Relaxed point defects in BaSr3Ti4O12 (P4/mmm)

Each is one defect in a periodic cell, named by the atoms that it adds and removes. Nearby atoms may have rearranged, and its site needn't be the most stable one. Unless it was free, the lattice is the bulk crystal's, which may come from another functional.

F in place of one O atom (Ba5FO59Sr15Ti20, charge +1), loosely relaxed in r2SCAN:
100
Lattice="-3.9294 -7.8587 0 -7.8587 3.9294 0 3.9294 0 -15.7165" pbc="T T T"
Ba -3.933 0.013 -15.711
Ba -0.003 0.002 -15.714
O -3.922 -5.905 -13.664
Ti -1.968 -5.881 -13.709
O 0.017 -5.908 -13.696
O -5.887 -3.926 -13.688
O -1.96 -3.938 -13.671
O -3.94 -1.979 -13.69
Ti -1.971 -1.953 -13.677
O 0.001 -1.973 -13.664
Ti 1.962 -1.955 -13.687
O -5.891 -0.025 -13.685
O -1.96 -0.008 -13.663
O 1.971 -0.01 -13.665
O -3.925 1.957 -13.665
Ti -1.97 1.975 -13.689
Ti -5.9 -1.958 -13.519
O -1.944 -5.895 -11.759
O -1.975 -1.975 -11.753
Sr -0.002 -0.001 -11.753
O -5.889 1.944 -11.753
O -1.963 1.975 -11.754
Sr -7.873 -3.949 -11.734
Sr -3.914 -3.945 -11.732
Sr -0.015 -3.905 -11.736
O -5.892 -1.973 -11.721
Sr -3.911 0.02 -11.729
O -3.922 -5.897 -9.816
Ti -1.957 -5.899 -9.839
O -5.888 -3.929 -9.79
O -1.96 -3.932 -9.808
O -7.853 -1.968 -9.794
O -3.931 -1.966 -9.797
Ti -1.972 -1.964 -9.797
O -0.001 -1.97 -9.811
O -5.895 -0.007 -9.794
O -1.962 0 -9.814
O 1.97 -0.004 -9.816
Ti -5.894 1.959 -9.801
O -3.926 1.962 -9.809
Ti -1.957 1.966 -9.802
Ti -5.894 -1.966 -9.722
O -1.965 -5.903 -7.873
Sr -7.856 -3.95 -7.861
Sr -3.926 -3.932 -7.86
Sr -0.005 -3.91 -7.854
O -1.969 -1.958 -7.859
Sr -0.005 -0.012 -7.874
O -5.894 1.963 -7.859
O -1.959 1.954 -7.859
O -5.89 -1.963 -7.843
Sr -3.923 0.012 -7.844
Ti -1.964 -5.893 -5.996
Ti -5.887 -5.895 -5.92
O -3.926 -5.898 -5.917
O -9.82 -3.927 -5.918
O -5.894 -3.931 -5.912
O -1.971 -3.935 -5.924
O -7.863 -1.967 -5.919
Ti -5.9 -1.959 -5.875
O -3.935 -1.966 -5.903
Ti -1.971 -1.966 -5.914
O -0.002 -1.966 -5.91
O -5.898 0 -5.904
O -1.965 -0.005 -5.905
Ti -5.894 1.971 -5.916
O -3.927 1.966 -5.909
O -5.879 -5.894 -3.967
O -1.966 -5.896 -3.995
Sr -7.839 -3.954 -3.979
Sr -3.948 -3.907 -3.98
O -5.912 -1.97 -3.958
O -1.965 -1.982 -3.964
Sr -7.844 0.028 -3.983
Sr -3.93 0.005 -3.965
Sr -0.023 -0.023 -3.99
O -5.896 1.979 -3.964
Ti -9.821 -1.961 -2.194
O -3.934 -1.965 -2.052
O -5.897 -0.002 -2.053
O -1.966 -0.003 -2.055
O -7.859 1.961 -2.051
O -3.928 1.958 -2.053
Ti -5.893 -5.888 -2.04
O -3.914 -5.9 -2.031
O -9.825 -3.917 -2.034
O -5.894 -3.932 -2.045
O -1.967 -3.948 -2.033
O -7.874 -1.966 -2.027
Ti -5.897 -1.96 -2.006
Ti -1.965 -1.962 -2.028
Ti -5.898 1.971 -2.029
O -5.891 -5.896 0
Ba -7.862 -3.938 -0.003
Ba -3.924 -3.92 0
F -9.823 -1.969 -0.001
O -5.895 -1.97 -0.002
O -1.964 -1.962 -0.001
O -5.895 1.959 -0.001
Ba -7.857 3.916 -0.005

N in place of one O atom (Ba5NO59Sr15Ti20, charge +1, atomic moments summing to 1.4 μB), loosely relaxed in r2SCAN:
100
Lattice="-3.9294 -7.8587 0 -7.8587 3.9294 0 3.9294 0 -15.7165" pbc="T T T"
O -1.949 -5.898 -15.702
O -1.98 -1.967 -15.701
O 1.964 -1.985 -15.704
O -1.96 1.979 -15.704
Ti -5.897 -1.955 -13.83
O -3.916 -5.902 -13.662
Ti -1.968 -5.885 -13.703
O -0.003 -1.977 -13.664
Ti 1.96 -1.951 -13.702
Ti -1.965 -1.949 -13.697
O -1.961 -0.002 -13.666
O 1.971 -0.018 -13.665
O -3.923 1.955 -13.651
Ti -1.963 1.973 -13.701
O 0.024 -5.907 -13.64
O -5.885 -3.92 -13.641
O -1.959 -3.938 -13.65
O -3.944 -1.975 -13.639
O -5.891 -0.028 -13.64
O -1.972 -5.911 -11.751
Sr -7.902 -3.972 -11.753
Sr -0.036 -3.885 -11.752
N -5.891 -1.968 -11.765
Sr -3.88 0.037 -11.753
Sr 0.004 -0.003 -11.751
O -1.951 1.946 -11.75
Sr -3.887 -3.98 -11.749
O -1.95 -1.955 -11.749
O 1.959 -1.959 -11.75
O -3.917 -5.891 -9.79
Ti -1.957 -5.913 -9.809
O -5.888 -3.909 -9.841
O -1.961 -3.929 -9.817
O -7.836 -1.966 -9.838
O -3.946 -1.957 -9.838
Ti -1.959 -1.979 -9.805
O -0.006 -1.963 -9.791
O -5.895 -0.02 -9.833
O -1.963 0.01 -9.785
O 1.97 -0.009 -9.788
Ti -5.889 1.949 -9.807
Ti -1.955 1.949 -9.806
O -3.926 1.966 -9.816
Ti -5.888 -1.979 -9.69
O -5.902 -5.85 -7.864
O -1.923 -5.886 -7.867
O -2 -1.975 -7.864
Sr 0.003 -0.009 -7.858
O -5.884 1.925 -7.864
Sr -7.87 -3.955 -7.839
Sr -3.909 -3.952 -7.841
Sr -0.013 -3.918 -7.839
O -5.89 -1.971 -7.813
Sr -3.911 0.013 -7.839
Ti -5.89 -5.889 -5.918
O -3.925 -5.895 -5.937
Ti -1.958 -5.896 -5.925
O -9.824 -3.935 -5.937
O -5.891 -3.929 -5.885
O -1.965 -3.93 -5.911
O -7.855 -1.97 -5.895
Ti -5.893 -1.964 -5.865
O -3.93 -1.963 -5.893
Ti -1.971 -1.962 -5.917
O -0.004 -1.965 -5.931
O -5.897 -0.004 -5.895
O -1.963 0.004 -5.938
Ti -5.895 1.96 -5.917
O -3.929 1.963 -5.91
O -5.886 -5.91 -3.968
O -1.975 -5.907 -3.982
Sr -7.859 -3.94 -3.971
Sr -3.929 -3.931 -3.971
O -1.957 -1.95 -3.969
Sr -7.861 0.008 -3.974
Sr -3.926 0.003 -3.967
Sr -0.004 -0.006 -3.981
O -5.902 1.968 -3.968
O -5.889 -1.961 -3.944
O -3.93 -5.897 -2.059
O -9.823 -3.929 -2.06
O -5.895 -3.932 -2.055
O -1.966 -3.931 -2.073
Ti -9.826 -1.97 -2.073
O -7.862 -1.963 -2.062
O -7.859 1.963 -2.051
O -3.928 1.963 -2.058
Ti -5.891 -5.899 -2.043
Ti -5.901 -1.965 -2.023
O -3.93 -1.965 -2.046
Ti -1.97 -1.968 -2.042
O -5.894 0.002 -2.047
O -1.966 -0.003 -2.045
Ti -5.896 1.965 -2.041
Ba -7.842 -3.95 -0.017
Ba -3.948 -3.916 -0.018
O -9.822 -1.965 -0.038
Ba -7.844 0.022 -0.013
Ba -3.929 0.005 -0.003
Ba -0.016 -0.019 -0.016

N in place of one O atom (Ba5NO59Sr15Ti20, charge +3, atomic moments summing to 1.5 μB), loosely relaxed in r2SCAN:
100
Lattice="-3.9294 -7.8587 0 -7.8587 3.9294 0 3.9294 0 -15.7165" pbc="T T T"
O -1.952 -5.888 -15.682
O -5.882 -1.96 -15.684
O -1.948 -1.964 -15.68
O 1.967 -1.977 -15.691
O -1.944 1.965 -15.677
Ti -1.941 -5.937 -13.759
Ti -5.871 -2.011 -13.763
Ti -1.942 -2.013 -13.757
Ti 1.975 -2.031 -13.781
Ti -1.922 1.927 -13.767
O -5.888 -3.901 -13.677
O -1.96 -3.908 -13.653
O 0.007 -1.957 -13.651
O -3.922 -1.939 -13.656
O 1.955 0.017 -13.678
O -3.927 1.96 -13.678
O -3.925 -5.874 -13.638
O 0.002 -5.882 -13.637
O -5.896 0.01 -13.638
O -1.946 0.036 -13.612
Sr -7.913 -4.02 -12.007
Sr -3.894 -3.932 -11.892
Sr 0.023 -3.931 -11.853
Sr 0.016 -0.06 -11.859
Sr -3.89 0.016 -11.901
O -1.969 -5.893 -11.701
O -5.845 -1.97 -11.679
O -1.948 -1.962 -11.71
O -5.877 1.989 -11.72
O -1.993 2.108 -11.671
Ti -2.207 -5.876 -9.822
O -4.031 -5.627 -9.786
O -1.755 -3.987 -9.781
O -7.109 -3.252 -9.795
N -7.809 -2.185 -9.787
O -3.871 -2.224 -9.78
Ti -1.836 -2.094 -9.826
O 0.035 -1.973 -9.779
Ti -5.605 -1.754 -9.815
O -5.746 0.039 -9.773
O -2.002 -0.014 -9.778
O 1.836 0.052 -9.778
Ti -2.051 1.776 -9.81
Ti -5.854 2.075 -9.829
O -3.925 2.067 -9.762
O -1.964 -5.892 -7.869
O -5.908 -5.728 -7.894
O -5.858 -1.992 -7.898
O -1.951 -1.963 -7.857
Sr 0.021 -0.077 -7.774
Sr -7.831 -0.004 -7.779
O -5.892 1.99 -7.834
Sr -3.877 -3.939 -7.725
Sr -3.888 0.004 -7.728
Sr -7.927 -4.043 -7.604
O -1.944 0.041 -5.97
Ti -1.935 -5.952 -5.911
Ti -5.844 -5.941 -5.904
O -3.925 -5.864 -5.919
O -9.836 -3.911 -5.874
O -5.897 -3.903 -5.863
O -1.963 -3.906 -5.9
Ti -5.867 -2.028 -5.909
Ti -1.936 -2.025 -5.919
O 0 -1.951 -5.899
O -7.858 -1.947 -5.927
O -3.929 -1.93 -5.909
O -5.906 0.004 -5.931
Ti -5.883 1.881 -5.897
O -3.929 1.956 -5.881
O -5.875 -5.893 -3.969
O -1.961 -5.867 -3.966
Sr -3.901 -3.97 -3.952
O -5.895 -1.923 -3.968
O -1.96 -1.914 -3.969
Sr -7.839 -0.051 -3.958
Sr -3.9 -0.041 -3.961
Sr 0.028 -0.045 -3.957
O -5.899 1.961 -3.953
Sr -7.836 -3.979 -3.935
Ti -5.854 -5.959 -2.06
O -9.819 -3.905 -2.055
O -5.888 -3.903 -2.062
O -1.96 -3.902 -2.062
Ti -9.786 -2.027 -2.066
Ti -5.853 -2.023 -2.069
Ti -1.925 -2.026 -2.07
O -3.929 -1.944 -2.053
Ti -5.856 1.899 -2.062
O -3.923 1.985 -2.055
O -3.926 -5.87 -2.047
O -7.858 -1.942 -2.047
O -5.889 0.023 -2.037
O -1.964 0.026 -2.039
O -7.855 1.986 -2.044
Ba -3.912 -3.956 -0.032
Ba -7.84 -3.949 -0.041
Ba -7.837 -0.017 -0.026
Ba -3.911 -0.016 -0.027
Ba -7.84 3.909 -0.048

N in place of one O atom (Ba5NO59Sr15Ti20, atomic moments summing to 0.7 μB), loosely relaxed in r2SCAN:
100
Lattice="-3.9294 -7.8587 0 -7.8587 3.9294 0 3.9294 0 -15.7165" pbc="T T T"
Ba -3.932 -3.941 -15.712
Ba -0.014 -3.889 -15.713
Ba -3.928 0.041 -15.711
Ba -0.008 0.015 -15.709
Ba 3.908 -0.011 -15.711
O -3.91 -5.933 -13.653
Ti -1.995 -5.852 -13.674
O 0.029 -5.923 -13.698
O -1.954 -3.963 -13.659
O -3.929 -1.997 -13.692
O 0.01 -1.989 -13.655
Ti -5.919 -1.908 -13.654
Ti -1.993 -1.913 -13.682
Ti 1.936 -1.922 -13.658
O -1.958 -0.036 -13.669
O 1.983 -0.031 -13.669
O -3.915 1.933 -13.66
Ti -1.994 2.015 -13.659
O -5.88 -3.98 -13.608
O -5.884 -0.008 -13.604
O -1.92 -5.933 -11.755
O -1.97 -1.987 -11.752
Sr -7.879 -3.895 -11.73
Sr -3.948 -3.894 -11.73
Sr -0.025 -3.889 -11.733
O -5.877 -2.003 -11.714
Sr -3.946 0.036 -11.729
Sr -0.02 0.03 -11.732
O -1.955 1.902 -11.739
O -5.875 1.965 -11.738
O -3.91 -5.929 -9.819
Ti -1.994 -5.841 -9.789
O -5.88 -3.966 -9.801
O -1.95 -3.96 -9.817
O -7.842 -2 -9.782
O -3.912 -2 -9.792
O 0.014 -2.001 -9.808
Ti -5.926 -1.909 -9.788
Ti -2.001 -1.912 -9.788
O -5.882 -0.027 -9.797
O -1.948 -0.034 -9.784
O 1.979 -0.027 -9.787
O -3.913 1.927 -9.8
Ti -5.926 2.021 -9.783
Ti -1.995 2.017 -9.786
O -1.958 -5.913 -7.868
Sr -7.876 -3.892 -7.851
Sr -0.02 -3.891 -7.852
O -5.863 -2.007 -7.85
O -1.949 -2.01 -7.86
O -5.874 1.927 -7.86
O -1.941 1.941 -7.859
Sr -3.95 -3.891 -7.849
Sr -3.948 0.037 -7.848
Sr -0.02 0.037 -7.85
O -3.911 -5.933 -5.924
Ti -5.914 -5.845 -5.905
Ti -1.989 -5.841 -5.915
O -9.803 -3.966 -5.931
O -5.876 -3.963 -5.906
O -1.948 -3.958 -5.911
O -7.842 -2.003 -5.94
O -3.915 -2.005 -5.901
O 0.017 -2.003 -5.919
Ti -5.922 -1.913 -5.914
Ti -1.991 -1.912 -5.908
O -5.876 -0.036 -5.924
O -1.948 -0.03 -5.937
O -3.907 1.928 -5.911
Ti -5.918 2.015 -5.907
O -5.854 -5.935 -3.966
Sr -7.87 -3.9 -3.971
Sr -3.95 -3.891 -3.969
O -9.795 -2.013 -4.001
O -5.907 -1.996 -3.963
O -1.942 -1.963 -3.98
Sr -7.868 0.037 -3.974
Sr -3.943 0.03 -3.968
Sr -0.016 0.029 -3.969
O -5.877 1.91 -3.981
O -9.807 -3.981 -2.104
O -5.881 -3.966 -2.056
O -1.953 -3.942 -2.117
O -3.92 -1.991 -2.065
Ti -9.84 -1.912 -2.054
O -5.885 -0.039 -2.052
O -1.945 -0.032 -2.05
O -7.842 1.931 -2.061
O -3.907 1.921 -2.063
Ti -5.919 -5.856 -2.013
O -3.897 -5.926 -2.023
O -7.858 -1.999 -2.015
Ti -5.914 -1.917 -2.021
Ti -1.986 -1.926 -2.026
Ti -5.915 2.014 -2.025
O -5.889 -5.905 -0.008
N -9.818 -1.978 0.002
O -5.888 -1.977 -0.001
O -1.963 -1.987 -0.013
O -5.885 1.965 -0.01

N in place of one O atom (Ba5NO59Sr15Ti20, charge +2, atomic moments summing to 0.7 μB), loosely relaxed in r2SCAN:
100
Lattice="-3.9294 -7.8587 0 -7.8587 3.9294 0 3.9294 0 -15.7165" pbc="T T T"
O -1.953 -5.891 -15.713
O -1.944 -1.964 -15.696
O 1.972 -1.98 -15.708
O -1.944 1.96 -15.685
Ti 1.992 -2.04 -13.76
Ti -1.925 -5.951 -13.719
O -3.93 -5.876 -13.652
O -0.003 -5.879 -13.653
O -5.893 -3.901 -13.685
O -1.957 -3.911 -13.661
Ti -5.854 -2.024 -13.707
Ti -1.928 -2.027 -13.738
O -0.001 -1.954 -13.664
O -3.925 -1.938 -13.68
O -5.898 0.013 -13.666
O 1.954 0.016 -13.688
Ti -1.91 1.919 -13.736
O -3.933 1.955 -13.68
O -1.951 0.038 -13.613
Sr -7.916 -4.032 -11.946
Sr -3.867 -3.957 -11.851
Sr -3.889 -0.021 -11.852
Sr 0.039 -3.939 -11.82
Sr 0.03 -0.082 -11.823
O -1.971 -5.903 -11.74
O -1.96 -1.961 -11.734
O -5.831 -1.946 -11.736
O -5.889 1.982 -11.746
O -1.985 2.113 -11.693
Ti -2.107 -5.939 -9.805
O -4.014 -5.677 -9.801
O -1.796 -3.983 -9.808
O -7.104 -3.202 -9.801
O -3.907 -2.222 -9.803
Ti -1.865 -2.115 -9.82
N -7.796 -2.027 -9.802
O 0.021 -1.975 -9.795
Ti -5.71 -1.793 -9.808
O -1.994 -0.02 -9.792
O 1.86 0.031 -9.799
O -5.758 0.052 -9.794
Ti -2.013 1.77 -9.81
Ti -5.838 2.006 -9.82
O -3.916 2.044 -9.797
O -1.973 -5.897 -7.875
O -5.914 -5.725 -7.911
O -5.824 -1.957 -7.872
O -1.967 -1.975 -7.869
O -5.89 1.985 -7.85
Sr -3.864 -3.961 -7.763
Sr 0.032 -0.087 -7.796
Sr -7.821 -0.019 -7.803
Sr -3.889 -0.028 -7.766
Sr -7.92 -4.035 -7.66
O -1.951 0.038 -5.99
Ti -1.922 -5.959 -5.89
Ti -5.837 -5.944 -5.898
O -3.931 -5.867 -5.928
O -9.836 -3.916 -5.888
O -5.898 -3.903 -5.875
O -1.961 -3.909 -5.908
Ti -5.852 -2.032 -5.911
Ti -1.927 -2.031 -5.912
O -7.859 -1.946 -5.933
O -3.925 -1.931 -5.891
O -0.003 -1.949 -5.917
O -5.909 0.009 -5.92
Ti -5.868 1.88 -5.89
O -3.936 1.956 -5.894
O -5.886 -5.9 -3.977
O -1.963 -5.872 -3.971
Sr -3.891 -3.982 -3.955
O -5.903 -1.924 -3.967
O -1.951 -1.912 -3.973
Sr -7.83 -0.057 -3.951
Sr -3.888 -0.043 -3.957
Sr 0.04 -0.046 -3.955
O -5.908 1.964 -3.956
Sr -7.826 -3.983 -3.941
O -3.932 -5.875 -2.06
O -9.819 -3.91 -2.058
O -5.889 -3.907 -2.069
O -1.962 -3.903 -2.071
Ti -5.841 -2.028 -2.058
Ti -1.912 -2.03 -2.053
O -7.86 -1.949 -2.053
O -3.929 -1.949 -2.063
O -3.931 1.987 -2.057
Ti -5.843 -5.963 -2.028
Ti -9.773 -2.03 -2.017
O -5.889 0.021 -2.039
O -1.962 0.023 -2.045
Ti -5.845 1.895 -2.043
O -7.857 1.987 -2.041
Ba -3.909 -3.962 -0.023
Ba -7.83 -3.948 -0.019
O -9.814 -1.962 -0.009
Ba -7.832 -0.028 -0.023
Ba -3.901 -0.024 -0.021
Ba -7.835 3.907 -0.024

One interstitial H atom (Ba5HO60Sr15Ti20, charge +1), loosely relaxed in r2SCAN:
101
Lattice="-3.9294 -7.8587 0 -7.8587 3.9294 0 3.9294 0 -15.7165" pbc="T T T"
Ba -3.921 -3.951 -15.706
Ba -3.916 -0.007 -15.702
Ba 0.011 -0.015 -15.708
H -6.818 -1.952 -15.425
O 0.036 -5.858 -13.81
O -3.924 -5.865 -13.654
Ti -1.908 -5.938 -13.71
O -1.96 -3.889 -13.667
Ti 2 -2.022 -13.65
O -0.011 -1.923 -13.664
O -1.969 0.034 -13.661
O 1.978 0.034 -13.673
Ti -1.919 1.925 -13.655
O -3.941 1.99 -13.662
O -5.888 -3.895 -13.638
Ti -1.926 -1.994 -13.646
O -3.946 -1.927 -13.628
O -5.898 0.02 -13.644
Ti -5.824 -2.01 -13.503
O -1.892 -5.865 -11.776
O 1.951 -1.936 -11.752
O -1.979 1.984 -11.752
Sr -7.839 -3.99 -11.72
Sr -3.864 -3.997 -11.712
Sr 0.019 -3.942 -11.716
O -5.959 -1.938 -11.707
O -1.961 -1.935 -11.749
Sr -3.869 -0.003 -11.697
Sr 0.041 -0.033 -11.732
Ti -1.908 -5.951 -9.814
O -3.927 -5.866 -9.845
O -5.897 -3.902 -9.794
O -1.972 -3.903 -9.814
Ti -1.928 -2.013 -9.776
O -7.864 -1.932 -9.76
O -3.944 -1.931 -9.823
O -0.012 -1.936 -9.797
O -5.901 0.026 -9.8
O -1.972 0.027 -9.799
O 1.96 0.027 -9.816
Ti -5.857 1.91 -9.773
Ti -1.916 1.915 -9.777
O -3.936 1.996 -9.809
Ti -5.85 -2.02 -9.721
O -5.889 -5.865 -7.865
O -2.001 -5.868 -7.874
O -1.999 -1.945 -7.863
Sr 0.028 -0.047 -7.855
O -5.899 1.995 -7.864
Sr -7.822 -3.986 -7.843
Sr -3.897 -3.974 -7.844
O -5.884 -1.936 -7.846
Sr -7.824 -0.028 -7.843
Sr -3.89 -0.033 -7.828
Ti -1.925 -5.951 -5.97
Ti -5.847 -5.948 -5.896
O -3.938 -5.861 -5.922
O -9.831 -3.901 -5.929
O -5.904 -3.9 -5.912
O -1.976 -3.904 -5.926
Ti -5.86 -2.012 -5.879
Ti -1.932 -2.02 -5.903
O -7.878 -1.93 -5.945
O -3.948 -1.933 -5.89
O -0.015 -1.933 -5.929
O -5.904 0.029 -5.92
O -1.972 0.027 -5.924
Ti -5.853 1.914 -5.897
O -3.936 1.995 -5.92
O -5.889 -5.868 -3.968
O -1.985 -5.869 -4.001
Sr -7.82 -3.987 -3.978
Sr -3.923 -3.953 -3.978
O -5.946 -1.935 -3.97
O -1.974 -1.936 -3.979
Sr 0.009 -0.059 -3.985
Sr -7.825 -0.017 -3.979
Sr -3.899 -0.032 -3.956
O -5.909 1.99 -3.98
Ti -9.803 -2.013 -2.168
O -9.844 -3.899 -2.077
O -5.91 -3.89 -2.063
O -1.995 -3.906 -2.076
O -3.956 -1.923 -2.077
O -5.911 0.032 -2.069
O -1.968 0.032 -2.06
O -7.878 1.98 -2.07
O -3.94 1.996 -2.065
Ti -5.855 -5.939 -2.01
O -3.928 -5.858 -2.015
Ti -5.881 -1.995 -2.015
Ti -1.939 -2.024 -2.031
O -7.9 -1.926 -2.033
Ti -5.856 1.918 -2.014
O -5.902 -5.879 -0.016
Ba -3.983 -3.813 -0.017
O -1.977 -1.97 -0.021
O -9.814 -1.95 -0.008
O -5.914 -1.941 -0.016
O -5.889 1.975 -0.017
Ba -7.891 3.784 -0.012

One interstitial Ni atom (Ba5NiO60Sr15Ti20, charge +2), loosely relaxed in r2SCAN:
101
Lattice="-3.9294 -7.8587 0 -7.8587 3.9294 0 3.9294 0 -15.7165" pbc="T T T"
O -3.965 -5.858 -13.674
Ti -1.931 -5.946 -13.714
O -0.03 -5.864 -13.667
O -5.922 -3.897 -13.685
O -1.988 -3.89 -13.66
Ti -5.859 -2.016 -13.741
Ti -1.934 -2.008 -13.699
Ti 2 -2.02 -13.725
O -3.965 -1.931 -13.685
O -0.035 -1.932 -13.665
O -5.919 0.02 -13.667
O -1.991 0.044 -13.667
O 1.942 0.029 -13.661
Ti -1.932 1.924 -13.744
O -3.961 1.993 -13.673
O -2.012 -5.867 -11.775
Sr -7.853 -3.958 -11.774
Sr 0.008 -3.954 -11.792
Sr -3.9 -3.946 -11.783
O -5.904 -1.983 -11.75
O 1.942 -1.981 -11.761
O -2.024 -1.901 -11.762
Sr -3.905 -0.011 -11.801
Sr 0.033 -0.028 -11.795
O -2.015 2.026 -11.746
Ti -1.927 -5.92 -9.876
O -1.95 -3.898 -9.855
Ti -5.846 -1.931 -9.88
O -0.035 -1.93 -9.876
Ti -5.883 1.925 -9.855
Ti -1.921 1.913 -9.875
O -3.965 -5.835 -9.821
O -7.903 -1.963 -9.845
Ti -1.905 -1.982 -9.844
O -3.956 -1.931 -9.785
O -5.948 -0.008 -9.775
O -1.987 0.045 -9.76
O 1.889 0.016 -9.849
O -3.995 1.983 -9.783
O -5.942 -3.905 -9.724
O -1.981 -5.889 -7.864
O -5.93 -5.759 -7.865
Sr -8.383 -3.968 -7.867
Ni -5.922 -3.901 -7.866
Sr -3.439 -3.934 -7.864
O -5.965 -2.042 -7.865
O -1.916 -1.954 -7.864
Sr -7.808 -0.039 -7.864
Sr -3.905 -0.005 -7.865
Sr -0.036 -0.01 -7.867
O -6.031 1.972 -7.861
O -5.94 -3.908 -6.008
O -5.946 -0.01 -5.952
O -1.984 0.04 -5.97
Ti -5.849 -5.945 -5.858
Ti -1.926 -5.917 -5.856
O -3.966 -5.84 -5.906
O -9.897 -3.918 -5.879
O -1.948 -3.905 -5.874
O -7.903 -1.966 -5.88
Ti -1.905 -1.979 -5.886
O -3.955 -1.934 -5.944
Ti -5.883 1.932 -5.889
O -3.995 1.979 -5.944
Ti -5.846 -1.927 -5.846
O -0.035 -1.933 -5.845
O -5.945 -5.856 -3.982
O -2.013 -5.895 -3.954
Sr -7.851 -3.933 -3.955
O -5.901 -2.005 -3.979
O -2.023 -1.923 -3.966
O -5.911 1.928 -3.965
Sr -3.9 -3.922 -3.943
Sr -7.854 -0.002 -3.934
Sr -3.906 0.007 -3.929
Sr 0.029 -0.006 -3.933
O -3.96 -5.901 -2.058
O -9.839 -3.946 -2.066
O -1.982 -3.936 -2.067
O -7.885 -1.975 -2.069
O -5.91 -0.022 -2.065
O -1.982 0.001 -2.059
O -7.887 1.956 -2.064
O -3.954 1.953 -2.051
Ti -5.868 -5.87 -1.994
O -5.912 -3.941 -2.046
O -3.957 -1.974 -2.048
Ti -9.798 -1.945 -2.019
Ti -5.866 -1.95 -1.981
Ti -1.943 -1.942 -2.024
Ti -5.867 1.98 -2.032
O -5.906 -5.889 -0.006
Ba -7.852 -3.931 -0.012
Ba -3.924 -3.922 -0.004
O -9.844 -1.963 -0.012
O -5.912 -1.957 -0.011
O -1.978 -1.965 -0.002
Ba -7.858 0.003 -0.016
Ba -3.921 -0.011 -0.005
Ba -0.006 -0.016 -0.015
O -5.904 1.965 -0.004

One interstitial Ni atom (Ba5NiO60Sr15Ti20, charge +4, atomic moments summing to 1.8 μB), loosely relaxed in r2SCAN:
101
Lattice="-3.9294 -7.8587 0 -7.8587 3.9294 0 3.9294 0 -15.7165" pbc="T T T"
O -1.954 -5.893 -15.662
O -5.909 -1.973 -15.663
O -1.992 -1.976 -15.69
O 1.961 -1.969 -15.688
O -1.944 1.972 -15.683
Ti -2.063 -5.946 -13.806
Ti -5.793 -2.024 -13.797
Ti 1.977 -2.021 -13.773
Ti -1.94 -1.996 -13.739
O -0.006 -1.888 -13.691
O -5.938 0.014 -13.654
O -1.971 0.014 -13.705
O 1.998 0.035 -13.654
O -3.932 1.924 -13.696
Ti -1.974 1.88 -13.746
O -3.917 -5.877 -13.602
O -5.919 -3.907 -13.622
O -1.953 -3.902 -13.629
O -3.953 -1.949 -13.603
O -0.008 -5.868 -13.517
Sr -3.913 -0.068 -11.75
Sr -0.009 0.015 -11.751
O -1.821 -5.884 -11.744
Ni -0.01 -5.879 -11.743
Sr -3.92 -3.958 -11.748
Sr 0.001 -3.384 -11.739
O -6.058 -1.917 -11.745
O -1.966 -1.871 -11.741
O 1.961 -1.941 -11.732
O -1.967 1.887 -11.736
Sr -3.911 3.392 -11.737
O -7.867 -1.929 -9.972
O -3.913 -5.872 -9.849
O -5.927 -3.907 -9.838
O -1.95 -3.902 -9.832
Ti -1.942 -1.995 -9.763
O -3.958 -1.938 -9.849
O -0.01 -1.88 -9.762
O -5.957 0.013 -9.782
O 2.01 0.04 -9.782
Ti -1.966 1.875 -9.771
Ti -2.056 -5.944 -9.703
Ti -5.8 -2.028 -9.704
O -1.972 0.014 -9.723
Ti -5.878 1.903 -9.736
O -3.934 1.921 -9.748
O -5.862 -5.84 -7.859
O -1.916 -5.849 -7.865
O -5.967 -1.968 -7.866
O -2.017 -1.98 -7.855
Sr -7.833 -4.001 -7.797
Sr -3.911 -3.97 -7.773
Sr 0 -0.076 -7.789
Sr -7.846 -0.013 -7.793
Sr -3.902 -0.03 -7.789
O -5.913 1.989 -7.844
Ti -5.842 -5.963 -5.916
Ti -1.918 -5.964 -5.873
O -3.931 -5.876 -5.925
O -9.833 -3.908 -5.918
O -5.907 -3.909 -5.895
O -1.985 -3.915 -5.895
Ti -5.864 -2.033 -5.858
Ti -1.934 -2.038 -5.896
O -0.025 -1.951 -5.914
O -7.877 -1.938 -5.888
O -3.961 -1.942 -5.92
O -5.909 0.019 -5.918
O -1.974 0.018 -5.927
Ti -5.849 1.895 -5.885
O -3.937 1.982 -5.92
O -5.894 -5.887 -3.965
O -1.993 -5.885 -3.957
Sr -7.83 -3.985 -3.967
Sr -3.907 -3.974 -3.965
O -5.913 -1.941 -3.955
O -1.993 -1.941 -3.96
Sr -3.905 -0.051 -3.967
Sr 0.021 -0.06 -3.969
Sr -7.832 -0.042 -3.959
O -5.908 1.988 -3.962
Ti -5.853 -5.963 -2.089
O -5.909 -3.912 -2.051
Ti -9.795 -2.032 -2.071
Ti -1.93 -2.029 -2.061
Ti -5.853 1.9 -2.05
O -3.947 -5.874 -2.028
O -9.838 -3.908 -2.042
O -1.982 -3.912 -2.045
O -7.887 -1.95 -2.039
Ti -5.864 -2.032 -2.036
O -3.954 -1.954 -2.034
O -5.907 0.023 -2.05
O -1.977 0.019 -2.041
O -7.877 1.985 -2.041
O -3.94 1.985 -2.046
Ba -7.844 -0.011 -0.052
Ba -3.934 -0.035 -0.055
Ba -7.85 -3.958 -0.048
Ba -3.932 -3.944 -0.024
Ba -7.851 3.897 -0.032
